Relaxed structures from a DFT study of interstitial C near the interface of SiO2 on the polar faces of 4H-SiC

They can include metastable forms and reference structures, such as a clean host or a free molecule. Learned potentials proposed many of the starting structures, and made any amorphous part.

A periodic cell (C92H8O63Si120, charge -1, net moment 1 μB), relaxed in r2SCAN:
283
Lattice="11.0972 0 0 -0.4268 11.089 0 -0.8096 0.6209 25.9901" pbc="T T T"
C 4.074 4.633 0.508
C 4.941 1.635 0.634
C 3.181 7.623 0.612
C 10.861 0.11 0.745
C 7.972 1.041 0.717
C 1.897 2.382 0.744
C 0.982 5.302 0.712
C 6.168 6.861 0.685
C 8.285 9.026 0.681
C 2.327 10.559 0.741
C 10.025 3.052 0.769
C 7.044 3.889 0.761
C 9.193 6.067 0.797
C 0.192 8.287 0.784
C 5.314 9.814 0.765
Si 3.636 2.896 1.228
Si 2.764 5.852 1.162
Si 6.607 2.174 1.333
Si 5.751 5.128 1.288
Si 7.864 7.32 1.338
Si 4.888 8.084 1.32
Si 1.905 8.816 1.327
Si 7.044 10.32 1.255
Si 4.044 11.041 1.347
Si 1.469 0.66 1.364
Si 0.617 3.579 1.369
Si 8.748 4.317 1.375
Si -0.216 6.584 1.421
Si 9.992 9.498 1.36
Si 9.644 1.364 1.478
C 3.63 2.894 3.15
C 2.76 5.84 3.112
C 1.478 0.665 3.242
C 6.605 2.147 3.217
C 0.629 3.606 3.245
C 8.745 4.354 3.245
C 5.74 5.108 3.182
C 7.885 7.316 3.218
C 4.888 8.067 3.2
C 1.914 8.801 3.213
C 10.009 9.517 3.24
C 7.045 10.308 3.173
C 4.045 11.032 3.223
C 9.612 1.385 3.311
C -0.212 6.569 3.271
Si 6.182 0.425 3.846
Si 3.195 1.174 3.845
Si 5.321 3.382 3.832
Si 2.35 4.122 3.812
Si 7.449 5.59 3.846
Si 4.458 6.336 3.814
Si 1.506 7.068 3.84
Si 6.601 8.567 3.825
Si 0.22 1.892 3.907
Si 8.31 2.629 3.876
Si 10.454 4.841 3.88
Si 9.591 7.801 3.876
Si 3.616 9.301 3.851
Si 0.628 10.022 3.866
Si 8.737 10.748 3.885
C 6.181 0.411 5.734
C 3.194 1.166 5.742
C 5.324 3.374 5.728
C 2.352 4.119 5.719
C 7.451 5.59 5.733
C 4.463 6.335 5.714
C 1.501 7.067 5.732
C 6.6 8.56 5.722
C 3.616 9.294 5.739
C 0.21 1.893 5.777
C 8.309 2.627 5.752
C 10.45 4.846 5.754
C 9.593 7.802 5.755
C 0.631 10.022 5.755
C 8.735 10.751 5.762
Si 1.491 0.662 6.39
Si 9.589 1.392 6.38
Si 6.6 2.132 6.366
Si 3.623 2.886 6.38
Si 0.647 3.625 6.372
Si 8.736 4.356 6.369
Si 5.738 5.103 6.357
Si 2.771 5.837 6.376
Si -0.208 6.573 6.366
Si 7.873 7.321 6.358
Si 4.893 8.058 6.363
Si 1.917 8.791 6.38
Si 10.02 9.527 6.39
Si 7.026 10.274 6.387
Si 4.048 11.016 6.374
C 9.587 1.389 8.249
C 6.599 2.12 8.238
C 0.65 3.627 8.242
C 8.738 4.352 8.243
C 5.733 5.101 8.235
C -0.206 6.577 8.237
C 7.869 7.326 8.229
C 1.487 0.662 8.269
C 3.625 2.877 8.272
C 2.765 5.836 8.268
C 4.895 8.052 8.252
C 1.916 8.79 8.265
C 10.019 9.53 8.268
C 7.027 10.276 8.274
C 4.048 11.006 8.258
Si 6.997 3.847 8.843
Si 9.169 6.109 8.829
Si 7.884 0.915 8.921
Si 4.906 1.633 8.918
Si 1.911 2.396 8.91
Si 10.05 3.104 8.855
Si 4.037 4.604 8.923
Si 1.06 5.342 8.911
Si 6.171 6.819 8.89
Si 3.196 7.557 8.917
Si 0.206 8.297 8.897
Si 8.305 9.04 8.901
Si 5.322 9.771 8.911
Si 2.344 10.52 8.9
Si -0.655 11.261 8.902
C 10.064 3.097 10.714
C 6.986 3.836 10.69
C 9.166 6.116 10.674
C 7.891 0.921 10.831
C 4.916 1.615 10.812
C 1.904 2.406 10.794
C 4.03 4.604 10.826
C 1.05 5.346 10.816
C 6.17 6.811 10.779
C 3.196 7.559 10.818
C 0.201 8.295 10.782
C 8.304 9.037 10.791
C 5.329 9.76 10.805
C 2.342 10.525 10.78
C -0.659 11.268 10.787
Si 8.733 4.348 11.111
Si 1.482 0.678 11.393
Si 3.632 2.851 11.444
Si 5.766 5.071 11.413
Si -0.255 6.564 11.406
Si 7.88 7.29 11.394
Si 1.906 8.807 11.408
Si 10.02 9.541 11.396
Si 7.031 10.274 11.442
Si 9.603 1.425 11.459
Si 6.609 2.16 11.493
Si 0.625 3.629 11.472
Si 2.748 5.837 11.488
Si 4.91 8.04 11.463
Si 4.05 10.978 11.454
C 8.73 4.341 12.831
C 1.482 0.68 13.248
C 3.806 2.644 13.242
C 5.807 5.068 13.275
C -0.292 6.555 13.307
C 7.895 7.266 13.289
C 1.881 8.847 13.272
C 10.017 9.558 13.264
C 7.035 10.271 13.329
C 9.626 1.455 13.432
C 6.672 2.177 13.445
C 0.545 3.661 13.427
C 2.715 5.937 13.389
C 4.923 8.019 13.396
C 4.072 10.9 13.363
Si 7.614 5.425 13.807
Si 3.215 1.041 13.882
Si 8.381 2.874 13.901
Si 10.172 4.813 13.859
Si 4.529 6.261 13.938
Si 1.396 7.165 13.902
Si 9.582 7.821 13.852
Si 0.612 10.067 13.878
Si 8.741 10.786 13.927
Si 6.19 0.43 13.969
Si 0.263 1.899 13.988
Si 6.655 8.517 13.961
Si 3.583 9.192 14.005
Si 5.341 3.425 14.091
Si 2.007 4.437 14.315
C 3.509 3.532 14.41
C 8.739 4.423 15.152
H 1.248 7.32 15.347
O 3.013 0.949 15.528
O 9.526 7.96 15.486
O 0.654 10.233 15.53
O 6.04 0.414 15.594
O 4.785 6.196 15.563
O 6.978 8.578 15.6
O 3.348 8.966 15.632
O 8.733 10.535 15.565
O 0.49 1.701 15.65
O 5.878 3.717 15.701
O 1.463 4.875 15.825
Si 8.474 9.024 16.126
Si 1.576 0.563 16.187
H 8.721 4.471 16.237
Si 5.15 4.914 16.509
Si 6.224 0.789 17.136
H 10.435 1.823 17.092
Si 3.13 8.326 17.114
O 3.732 4.497 17.205
Si 2.295 5.253 17.167
O 2.49 6.849 17.211
O 7.47 1.799 17.296
O 4.89 1.51 17.741
O 6.085 5.425 17.739
O 8.736 8.98 17.7
O 1.674 0.484 17.799
O 4.599 8.265 17.768
O 6.106 10.482 17.919
O 10.044 1.632 17.957
O 2.162 9.214 18.067
Si 8.604 2.195 18.369
O 8.651 3.817 18.535
O 1.528 4.724 18.493
O 8.905 6.507 18.714
Si 5.595 9.138 18.662
Si 8.384 8.026 18.947
Si 1.499 10.41 18.924
Si 4.536 2.26 19.136
O 6.783 8.143 19.121
O 2.965 2.619 19.289
Si 5.796 5.122 19.317
O 5.415 3.558 19.425
Si 8.639 5.111 19.504
O 0.081 10.079 19.623
Si 1.893 3.736 19.724
O 8.175 1.472 19.76
H 4.749 5.975 19.879
O 4.82 9.601 19.991
O 0.517 3.042 20.237
O 7.17 5.285 20.168
O 2.49 10.761 20.183
O 4.979 1.217 20.286
O 9.091 8.616 20.264
O 9.746 4.895 20.662
Si 4.047 10.828 20.671
Si -0.976 9.733 20.794
O 2.469 4.606 20.997
Si 8.674 1.187 21.262
Si -0.549 3.644 21.31
O 9.272 11.015 21.305
O 9.502 2.502 21.738
O 1.067 6.706 21.76
O -0.194 9.055 22.048
O 7.355 0.94 22.195
Si 1.639 5.256 22.228
O 4.502 10.722 22.226
O 0.362 4.264 22.527
Si 0.204 7.665 22.741
Si 5.63 11.546 23.06
O 9.97 6.83 23.193
O 2.496 5.538 23.573
O 5.249 1.599 23.842
O 1.141 7.943 24.039
O 8.845 4.471 24.086
O 4.09 3.709 24.209
O 2.635 1.582 24.349
O 9.789 2.041 24.308
O 5.08 5.99 24.304
O 3.945 8.184 24.254
O 6.682 8.249 24.263
O 2.407 10.121 24.325
O 8.715 10.384 24.316
O 6.167 10.655 24.286
O 0.011 11.236 24.318
Si 9.602 5.892 24.454
Si 3.678 5.182 24.622
Si 4.081 2.215 24.743
Si 5.328 7.514 24.809
Si 2.451 8.565 24.755
Si 7.323 9.675 24.819
Si 1.511 11.32 24.891
Si 9.645 11.63 24.872
Si 8.816 3.13 25.032
O 7.468 2.141 25.308
O -0.085 5.676 25.269
O 8.555 6.771 25.338
H 1.008 3.015 25.638
H 6.264 4.5 25.656
H -0.637 8.86 25.679
H 4.472 10.445 25.663

A periodic cell (C92H8O63Si120, charge -1, net moment 1 μB), relaxed in r2SCAN:
283
Lattice="11.0972 0 0 -0.4268 11.089 0 -0.8096 0.6209 25.9901" pbc="T T T"
C 4.065 4.642 0.485
C 4.933 1.64 0.633
C 3.175 7.631 0.61
C 7.965 1.046 0.717
C 1.887 2.387 0.741
C 0.978 5.307 0.713
C 6.162 6.87 0.685
C 8.28 9.03 0.693
C 2.322 10.565 0.742
C 10.855 0.111 0.758
C 10.016 3.058 0.773
C 7.036 3.895 0.759
C 9.188 6.072 0.797
C 0.186 8.293 0.786
C 5.305 9.822 0.768
Si 3.627 2.905 1.219
Si 2.759 5.859 1.156
Si 6.599 2.18 1.331
Si 5.742 5.136 1.279
Si 7.858 7.325 1.34
Si 4.881 8.092 1.319
Si 1.899 8.823 1.327
Si 7.036 10.326 1.256
Si 4.036 11.048 1.349
Si 1.463 0.666 1.367
Si 0.609 3.584 1.369
Si 8.74 4.324 1.375
Si -0.221 6.59 1.42
Si 9.987 9.501 1.37
Si 9.636 1.368 1.481
C 3.621 2.906 3.143
C 2.753 5.851 3.106
C 1.471 0.675 3.243
C 6.596 2.158 3.215
C 0.62 3.616 3.243
C 8.737 4.364 3.243
C 5.73 5.119 3.175
C 7.878 7.325 3.218
C 4.88 8.079 3.199
C 1.907 8.812 3.213
C 10.002 9.526 3.245
C 7.036 10.319 3.173
C 4.036 11.043 3.224
C 9.604 1.393 3.312
C -0.22 6.579 3.27
Si 6.173 0.436 3.847
Si 3.187 1.186 3.843
Si 5.311 3.395 3.825
Si 2.341 4.134 3.805
Si 7.44 5.601 3.841
Si 4.45 6.349 3.809
Si 1.498 7.08 3.836
Si 6.593 8.578 3.824
Si 0.212 1.903 3.905
Si 8.301 2.64 3.873
Si 10.447 4.851 3.876
Si 9.584 7.81 3.877
Si 3.608 9.314 3.852
Si 0.621 10.033 3.867
Si 8.727 10.757 3.886
C 6.171 0.426 5.734
C 3.185 1.183 5.74
C 8.3 2.642 5.747
C 5.314 3.391 5.72
C 2.342 4.137 5.71
C 7.442 5.605 5.726
C 4.453 6.353 5.709
C 1.493 7.083 5.727
C 6.589 8.575 5.718
C 3.608 9.313 5.741
C 0.201 1.906 5.774
C 10.444 4.86 5.75
C 9.585 7.816 5.754
C 0.622 10.038 5.757
C 8.724 10.763 5.762
Si 5.73 5.122 6.347
Si 1.482 0.679 6.391
Si 9.579 1.405 6.374
Si 6.589 2.149 6.36
Si 3.611 2.906 6.367
Si 0.639 3.639 6.367
Si 8.729 4.371 6.358
Si 2.762 5.855 6.369
Si -0.216 6.588 6.362
Si 7.864 7.337 6.353
Si 4.884 8.076 6.362
Si 1.908 8.807 6.378
Si 10.011 9.541 6.39
Si 7.014 10.287 6.387
Si 4.038 11.035 6.381
C 9.575 1.403 8.24
C 6.586 2.143 8.23
C 0.642 3.641 8.239
C 8.732 4.372 8.227
C 5.726 5.127 8.223
C -0.213 6.596 8.232
C 7.859 7.346 8.221
C 1.477 0.683 8.272
C 3.608 2.907 8.253
C 2.756 5.857 8.261
C 4.884 8.075 8.252
C 1.907 8.807 8.26
C 10.012 9.547 8.268
C 7.011 10.29 8.272
C 4.034 11.035 8.271
Si 10.037 3.119 8.84
Si 6.994 3.873 8.824
Si 9.16 6.129 8.816
Si 7.87 0.93 8.906
Si 4.884 1.681 8.908
Si 1.909 2.414 8.909
Si 4.033 4.627 8.903
Si 1.051 5.358 8.901
Si 6.162 6.845 8.885
Si 3.186 7.58 8.913
Si 0.201 8.315 8.899
Si 8.296 9.058 8.9
Si 5.305 9.793 8.924
Si 2.326 10.532 8.907
Si -0.666 11.279 8.899
C 10.047 3.107 10.696
C 6.989 3.866 10.665
C 9.157 6.137 10.658
C 7.873 0.934 10.805
C 4.882 1.702 10.798
C 1.905 2.423 10.81
C 4.036 4.637 10.802
C 1.045 5.353 10.805
C 6.162 6.844 10.777
C 3.186 7.577 10.815
C 0.201 8.309 10.786
C 8.295 9.058 10.786
C 5.3 9.79 10.827
C 2.32 10.531 10.783
C -0.671 11.288 10.784
Si 8.73 4.371 11.093
Si 1.472 0.684 11.398
Si 9.579 1.436 11.445
Si 6.604 2.178 11.446
Si 0.598 3.63 11.448
Si 5.775 5.103 11.383
Si -0.264 6.574 11.385
Si 7.875 7.316 11.389
Si 1.909 8.809 11.442
Si 10.015 9.555 11.394
Si 7.013 10.295 11.447
Si 4.027 11.064 11.431
Si 3.603 2.93 11.471
Si 2.755 5.857 11.453
Si 4.885 8.059 11.488
C 8.748 4.361 12.814
C 4.071 11.336 13.227
C 1.466 0.691 13.253
C 6.665 2.205 13.344
C 5.827 5.057 13.262
C -0.308 6.534 13.275
C 7.888 7.287 13.285
C 1.869 8.764 13.325
C 10.032 9.57 13.262
C 7.034 10.281 13.312
C 9.579 1.464 13.418
C 3.569 3.004 13.42
C 0.556 3.631 13.401
C 2.757 5.865 13.357
C 4.913 7.947 13.413
Si 10.189 4.802 13.842
Si 7.638 5.449 13.791
Si 9.587 7.825 13.834
Si 3.142 1.262 13.896
Si 8.347 2.897 13.86
Si 5.374 3.385 13.931
Si 4.552 6.222 13.927
Si 1.372 7.041 13.913
Si 0.644 10.051 13.887
Si 8.727 10.783 13.913
Si 6.19 0.433 14.036
Si 0.212 1.875 13.985
Si 2.235 4.211 14.025
Si 6.628 8.549 13.975
Si 3.494 8.883 14.275
C 4.32 10.403 14.38
C 8.72 4.417 15.139
H 1.162 6.996 15.36
O 2.953 1.136 15.542
O 9.543 7.947 15.469
O 0.736 10.224 15.533
O 8.766 10.525 15.549
O 6.476 0.865 15.6
O 5.515 3.563 15.574
O 4.729 6.057 15.572
O 6.994 8.577 15.61
O 0.416 1.65 15.653
O 1.988 4.436 15.659
O 3.082 8.335 15.75
Si 8.501 9.021 16.115
Si 1.572 0.572 16.197
H 8.701 4.456 16.226
Si 5.152 4.81 16.524
H 10.369 1.736 17.043
Si 6.246 0.85 17.168
Si 2.358 4.935 17.156
Si 2.954 8.008 17.307
O 3.862 4.404 17.427
O 2.33 6.523 17.433
O 7.373 1.908 17.62
O 4.846 1.494 17.73
O 6.245 5.202 17.653
O 8.807 8.985 17.683
O 5.967 10.415 17.769
O 1.308 11.473 17.798
O 10.016 1.518 17.919
O 4.454 8.131 17.895
O 1.975 8.986 18.153
O 1.438 4.268 18.31
Si 8.681 2.197 18.479
O 8.868 3.816 18.585
Si 5.558 9.071 18.594
O 8.999 6.542 18.79
O 6.794 8.086 18.948
Si 8.409 8.052 18.932
Si 1.491 10.314 18.944
Si 4.56 2.193 19.169
Si 5.884 5.02 19.258
O 2.986 2.472 19.431
O 5.431 3.493 19.502
Si 8.748 5.118 19.537
Si 1.843 3.563 19.715
H 4.864 5.959 19.717
O 0.07 10.135 19.693
O 8.319 1.473 19.877
O 4.954 9.541 20.009
O 7.242 5.219 20.124
O 2.572 10.631 20.138
O 5.066 1.119 20.263
O 0.484 2.917 20.325
O 9.003 8.73 20.267
O 9.818 4.906 20.731
Si 4.117 10.742 20.659
Si -0.994 9.762 20.847
O 2.39 4.619 20.858
Si 8.719 1.2 21.394
Si -0.53 3.625 21.391
O 9.328 11.042 21.467
O 1.069 6.704 21.736
O 9.487 2.547 21.878
O -0.212 9.02 22.057
Si 1.665 5.255 22.166
O 4.529 10.666 22.229
O 7.363 0.938 22.258
O 0.428 4.25 22.563
Si 0.21 7.638 22.742
Si 5.622 11.521 23.081
O 9.977 6.804 23.19
O 2.574 5.54 23.476
O 5.215 1.568 23.838
O 1.156 7.917 24.034
O 8.843 4.468 24.092
O 4.108 3.705 24.21
O 9.796 2.041 24.345
O 5.102 5.993 24.302
O 3.946 8.183 24.255
O 6.689 8.25 24.266
O 2.396 10.121 24.321
O 8.707 10.387 24.33
O 6.152 10.65 24.323
O 0.003 11.226 24.326
O 2.616 1.59 24.354
Si 9.603 5.886 24.459
Si 3.695 5.186 24.593
Si 4.069 2.211 24.745
Si 5.332 7.518 24.809
Si 2.451 8.565 24.753
Si 7.32 9.674 24.835
Si 1.503 11.32 24.893
Si 9.642 11.625 24.891
Si 8.808 3.131 25.041
O 7.453 2.15 25.307
O -0.082 5.673 25.272
O 8.56 6.774 25.338
H 0.994 3.019 25.637
H 6.26 4.504 25.655
H -0.646 8.869 25.681
H 4.461 10.454 25.666

A periodic cell (C92H8O63Si120, charge -2), relaxed in r2SCAN:
283
Lattice="11.0972 0 0 -0.4268 11.089 0 -0.8096 0.6209 25.9901" pbc="T T T"
C 4.066 4.627 0.484
C 4.932 1.627 0.634
C 3.177 7.615 0.608
C 7.966 1.03 0.715
C 1.889 2.372 0.739
C 0.979 5.29 0.712
C 6.164 6.854 0.681
C 8.28 9.015 0.686
C 2.322 10.549 0.739
C 10.856 0.095 0.754
C 10.018 3.042 0.771
C 7.039 3.88 0.755
C 9.19 6.056 0.794
C 0.187 8.277 0.781
C 5.307 9.807 0.763
Si 3.627 2.891 1.221
Si 2.76 5.844 1.157
Si 6.601 2.166 1.33
Si 5.744 5.12 1.278
Si 7.86 7.31 1.338
Si 4.883 8.076 1.317
Si 1.9 8.807 1.326
Si 7.037 10.31 1.256
Si 4.037 11.033 1.348
Si 1.464 0.651 1.365
Si 0.611 3.569 1.371
Si 8.742 4.308 1.376
Si -0.22 6.574 1.42
Si 9.988 9.485 1.367
Si 9.637 1.353 1.481
C 3.623 2.893 3.14
C 2.755 5.836 3.102
C 1.473 0.66 3.238
C 6.6 2.144 3.21
C 0.622 3.601 3.241
C 8.74 4.35 3.241
C 5.734 5.104 3.17
C 7.881 7.31 3.214
C 4.883 8.063 3.193
C 1.909 8.796 3.208
C 10.005 9.51 3.24
C 7.04 10.303 3.169
C 4.039 11.028 3.218
C 9.607 1.379 3.308
C -0.217 6.563 3.268
Si 6.176 0.421 3.844
Si 3.189 1.172 3.841
Si 5.315 3.38 3.826
Si 2.343 4.12 3.807
Si 7.443 5.587 3.843
Si 4.453 6.332 3.808
Si 1.501 7.063 3.837
Si 6.597 8.562 3.823
Si 3.611 9.298 3.848
Si 0.214 1.889 3.906
Si 8.306 2.625 3.874
Si 10.45 4.837 3.881
Si 9.587 7.795 3.88
Si 0.624 10.018 3.867
Si 8.733 10.743 3.885
C 6.177 0.412 5.724
C 3.188 1.17 5.731
C 8.307 2.628 5.742
C 5.318 3.377 5.715
C 2.343 4.124 5.707
C 7.446 5.591 5.727
C 4.456 6.334 5.702
C 1.497 7.065 5.723
C 6.595 8.559 5.712
C 3.611 9.296 5.731
C 0.204 1.894 5.771
C 10.448 4.845 5.751
C 9.589 7.802 5.754
C 0.627 10.024 5.752
C 8.733 10.75 5.755
Si 1.485 0.668 6.39
Si 9.585 1.391 6.381
Si 6.597 2.136 6.356
Si 3.612 2.894 6.366
Si 0.644 3.624 6.376
Si 8.733 4.357 6.366
Si 5.732 5.106 6.354
Si 2.766 5.839 6.376
Si -0.211 6.574 6.369
Si 7.868 7.324 6.359
Si 4.886 8.056 6.355
Si 1.912 8.789 6.375
Si 10.017 9.528 6.396
Si 7.023 10.274 6.38
Si 4.042 11.02 6.372
C 9.581 1.389 8.243
C 6.597 2.133 8.215
C 3.609 2.896 8.242
C 0.649 3.625 8.246
C 8.737 4.359 8.23
C 5.729 5.111 8.226
C -0.208 6.581 8.235
C 7.864 7.334 8.224
C 4.886 8.052 8.231
C 1.91 8.787 8.247
C 4.039 11.019 8.248
C 1.48 0.674 8.261
C 2.762 5.84 8.266
C 10.019 9.535 8.27
C 7.026 10.279 8.252
Si 6.997 3.859 8.833
Si 9.165 6.116 8.825
Si 7.872 0.916 8.909
Si 4.892 1.675 8.886
Si 1.921 2.397 8.925
Si 10.043 3.105 8.85
Si 4.036 4.606 8.921
Si 1.057 5.343 8.913
Si 6.164 6.832 8.892
Si 3.192 7.566 8.916
Si 0.207 8.302 8.908
Si 8.302 9.05 8.908
Si 5.322 9.768 8.887
Si 2.322 10.515 8.886
Si -0.655 11.268 8.914
C 4.894 1.69 10.742
C 10.053 3.095 10.702
C 6.991 3.853 10.673
C 9.163 6.126 10.665
C 5.324 9.755 10.748
C 2.308 10.509 10.738
C 7.871 0.92 10.806
C 1.92 2.405 10.827
C 4.039 4.606 10.82
C 1.052 5.338 10.813
C 6.163 6.836 10.782
C 3.191 7.565 10.817
C 0.204 8.297 10.791
C 8.301 9.054 10.793
C -0.656 11.28 10.797
Si 8.733 4.358 11.102
Si 4.035 11.021 11.319
Si 1.505 0.668 11.437
Si 9.578 1.42 11.448
Si 5.774 5.095 11.396
Si -0.255 6.564 11.398
Si 7.879 7.31 11.394
Si 1.915 8.809 11.446
Si 10.023 9.55 11.41
Si 6.993 10.283 11.449
Si 6.586 2.156 11.452
Si 3.625 2.872 11.524
Si 0.611 3.611 11.465
Si 2.767 5.84 11.464
Si 4.889 8.076 11.484
C 8.752 4.356 12.822
C 4.126 11.357 12.999
C 1.511 0.676 13.292
C 5.822 5.097 13.276
C -0.291 6.534 13.289
C 7.897 7.285 13.288
C 1.881 8.786 13.325
C 10.028 9.569 13.28
C 6.99 10.276 13.329
C 9.569 1.451 13.398
C 6.641 2.22 13.362
C 0.567 3.615 13.415
C 2.768 5.859 13.363
C 4.898 8.044 13.433
C 3.599 2.959 13.487
Si 10.203 4.793 13.85
Si 7.642 5.449 13.796
Si 9.598 7.823 13.842
Si 8.341 2.887 13.864
Si 4.543 6.287 13.933
Si 1.406 7.062 13.912
Si 0.655 10.067 13.914
Si 8.7 10.779 13.924
Si 6.101 0.448 14.013
Si 0.207 1.85 13.987
Si 5.364 3.416 13.95
Si 2.262 4.181 14.048
Si 6.638 8.546 13.973
Si 3.248 1.136 14.066
Si 3.51 9.092 14.274
C 3.966 10.786 14.466
C 8.729 4.414 15.143
H 1.201 7.044 15.36
O 9.543 7.929 15.482
O 6.622 0.739 15.585
O 5.549 3.604 15.596
O 4.733 6.105 15.577
O 6.992 8.559 15.615
O 0.758 10.266 15.563
O 8.77 10.504 15.558
O 2.7 1.483 15.662
O 0.199 1.598 15.66
O 1.96 4.482 15.665
O 3.141 8.43 15.737
Si 8.498 9.005 16.12
Si 1.456 0.652 16.24
H 8.71 4.452 16.23
Si 5.157 4.857 16.523
H 10.243 1.635 17.004
Si 6.254 0.813 17.124
Si 2.355 4.986 17.144
Si 2.962 8.059 17.272
O 3.861 4.459 17.422
O 2.32 6.578 17.397
O 7.318 1.917 17.631
O 4.832 1.452 17.66
O 6.242 5.254 17.664
O 8.787 8.964 17.695
O 5.967 10.402 17.799
O 1.188 11.501 17.845
O 9.952 1.485 17.922
O 4.449 8.121 17.908
O 1.991 9.033 18.14
O 1.446 4.332 18.32
Si 8.633 2.185 18.479
O 8.844 3.802 18.592
Si 5.542 9.063 18.612
O 8.975 6.524 18.8
Si 8.387 8.034 18.942
Si 1.457 10.33 18.943
O 6.775 8.079 18.987
Si 4.559 2.175 19.09
Si 5.872 5.011 19.253
O 2.992 2.485 19.376
O 5.439 3.47 19.434
Si 8.726 5.1 19.544
Si 1.859 3.576 19.69
O 0.056 10.083 19.714
H 4.845 5.923 19.751
O 8.279 1.477 19.89
O 4.914 9.53 20.023
O 7.223 5.196 20.141
O 2.537 10.658 20.144
O 5.057 1.113 20.204
O 0.499 2.925 20.301
O 8.987 8.695 20.287
Si 4.09 10.756 20.639
O 9.805 4.889 20.733
O 2.409 4.606 20.862
Si 10.082 9.733 20.858
Si 8.712 1.191 21.391
Si -0.52 3.612 21.372
O 9.303 11.019 21.462
O 1.069 6.693 21.734
O 9.514 2.52 21.87
O -0.236 9.004 22.082
Si 1.671 5.243 22.159
O 4.505 10.709 22.214
O 7.362 0.947 22.274
O 0.434 4.237 22.551
Si 0.207 7.619 22.743
Si 5.616 11.522 23.077
O 9.978 6.777 23.189
O 2.571 5.534 23.476
O 5.228 1.564 23.863
O 1.155 7.897 24.035
O 8.842 4.448 24.09
O 4.092 3.69 24.205
O 9.803 2.028 24.343
O 5.101 5.975 24.3
O 3.947 8.165 24.252
O 6.692 8.229 24.264
O 2.394 10.101 24.318
O 8.7 10.378 24.326
O 6.14 10.619 24.301
O 0.003 11.207 24.324
O 2.619 1.569 24.352
Si 9.604 5.863 24.459
Si 3.69 5.173 24.592
Si 4.065 2.199 24.75
Si 5.334 7.5 24.808
Si 2.452 8.545 24.752
Si 7.315 9.66 24.827
Si 1.504 11.301 24.891
Si 9.643 11.61 24.888
Si 8.812 3.113 25.041
O 7.462 2.127 25.305
O -0.08 5.652 25.271
O 8.562 6.754 25.335
H 0.996 3.005 25.634
H 6.265 4.489 25.651
H -0.644 8.851 25.676
H 4.465 10.44 25.662
